Crystal record: FeCo3Ag (Cmcm)

This crystal was derived from FePd3Cu (Cmcm; itself a constructed crystal) by replacing Cu by Ag, then replacing Pd by Co.

How was it computed?
Our DFT code relaxed the cell in PBEsol, with our DFT code's soft PAW datasets, plane waves to 420 eV, Gaussian smearing of 0.1 eV. That geometry also served for the hybrid HSE06 (our DFT code). A copy was also relaxed with the machine-learned potential PET-OMat-S.

Computing times, on virtual CPUs of a shared Intel Xeon server
Method | k-points | One run
PBEsol (our DFT code) | 8×8×8 | 2.4 min on 4 CPUs
r2SCAN (VASP) | 8×8×8 | not given
HISS (our DFT code) | 8×8×8 | 6.6 min on 16 CPUs
HSE06 (our DFT code) | 8×8×8 | 3.7 min on 16 CPUs
PET-OMat-S | n/a | under 1 s on 1 CPU
PBEsol+DMFT (w2dynamics) | 10×10×10 | not given
One run is the wall time to compute the 10-atom cell from scratch, at fixed geometry with those k-points, plus any analysis of its bands, orbitals and charges, which differs between methods. DMFT's k-points and times are for primitive cells, which can have fewer atoms, and one run covers its bands and all the iterations of its loop.

HSE06 tends to make a metal's bands too wide and its moments too large, so a GGA is often nearer to measurement. The spins were started parallel, and another order may lie lower.

Where are the atoms?
data_FeCo3Ag
_symmetry_space_group_name_H-M 'Cmcm'
_symmetry_Int_Tables_number 63
_cell_length_a 3.702
_cell_length_b 17.325
_cell_length_c 3.696
_cell_angle_alpha 90
_cell_angle_beta 90
_cell_angle_gamma 90
loop_
_atom_site_label
_atom_site_fract_x
_atom_site_fract_y
_atom_site_fract_z
Fe1 0 0.1513 0.75
Ag1 0 0.6471 0.25
Co1 0 0.4573 0.25
Co2 0 0.2501 0.25
Co3 0 0.0434 0.25

What is known of its stability?
At 0 K, PBEsol finds no imaginary vibration at the zone centre. In PBEsol it is unstable against its elements.

What does the calculation predict?
Property | Method and value
Formation energy (eV/atom) | PBEsol gives 0.260, PET-OMat-S gives 0.235
Spin moment per atom (μB) | PBEsol gives 1.50, HSE06 gives 1.79
Volume per atom (Å³) | PBEsol gives 11.85, PET-OMat-S gives 12.43
Bulk modulus (GPa) | PBEsol gives 190, PET-OMat-S gives 173

It has no band gap in PBEsol, and the states at the Fermi level are mainly Co d. It has none in HISS or HSE06 either. Dynamical mean-field theory (PBEsol+DMFT in w2dynamics; U = 7.3 eV and J = 0.88 eV on Co d; U = 6.6 eV and J = 0.82 eV on Fe d) describes the paramagnet at 600 K. Such results depend on U and J. The paramagnet is a bad metal, in which d electrons of Fe scatter too strongly to form quasiparticles, so it has no mass enhancement. It has unscreened d moments of up to 2.4 μB.